Relaxed structures from a DFT study of these cases:
- bulk tetragonal (P4mm) PbTiO3; stress-free
- bulk fcc Pt; stress-free
- a shorted capacitor of tetragonal (P4mm) PbTiO3 (001) between Pt(001) electrodes; 21 cation planes thick, ending in TiO2, fcc Pt strained to fit the film, abrupt single-domain model

They can include metastable forms, forms that only their symmetry keeps from distorting, and reference structures, such as a clean host or a free molecule. Many lattices were held, and may come from another functional. Learned potentials proposed many of the starting structures, and made any amorphous part.

A periodic stack of film and electrode (32 O, 10 Pb, 10 Pt and 11 Ti atoms), relaxed in r2SCAN+rVV10 with its third lattice vector free:
63
Lattice="3.8785 0 0 0 3.8785 0 0 0 54.0633" pbc="T T T"
Pb 0 0 0.01
O 1.939 0 1.629
O 0 1.939 1.629
Ti 1.939 1.939 1.956
O 1.939 1.939 3.733
Pb 0 0 4.175
O 1.939 0 5.79
O 0 1.939 5.79
Ti 1.939 1.939 6.116
O 1.939 1.939 7.891
Pb 0 0 8.333
O 1.939 0 9.945
O 0 1.939 9.945
Ti 1.939 1.939 10.27
O 1.939 1.939 12.046
Pb 0 0 12.489
O 1.939 0 14.102
O 0 1.939 14.102
Ti 1.939 1.939 14.427
O 1.939 1.939 16.203
Pb 0 0 16.646
O 1.939 0 18.259
O 0 1.939 18.259
Ti 1.939 1.939 18.585
O 1.939 1.939 20.361
Pb 0 0 20.804
O 1.939 0 22.417
O 0 1.939 22.417
Ti 1.939 1.939 22.742
O 1.939 1.939 24.518
Pb 0 0 24.962
O 1.939 0 26.576
O 0 1.939 26.576
Ti 1.939 1.939 26.902
O 1.939 1.939 28.678
Pb 0 0 29.12
O 1.939 0 30.734
O 0 1.939 30.734
Ti 1.939 1.939 31.059
O 1.939 1.939 32.836
Pb 0 0 33.279
O 1.939 0 34.893
O 0 1.939 34.893
Ti 1.939 1.939 35.223
O 1.939 1.939 37.001
Pb 0 0 37.403
O 1.939 0 38.95
O 0 1.939 38.95
Ti 1.939 1.939 39.356
Pt 1.939 0 41.409
Pt 0 1.939 41.409
Pt 1.939 1.939 43.438
Pt 0 0 43.466
Pt 1.939 0 45.465
Pt 0 1.939 45.465
Pt 0 0 47.472
Pt 1.939 1.939 47.486
Pt 1.939 0 49.527
Pt 0 1.939 49.527
O 1.939 0 51.597
O 0 1.939 51.597
Ti 1.939 1.939 51.876
O 1.939 1.939 53.65
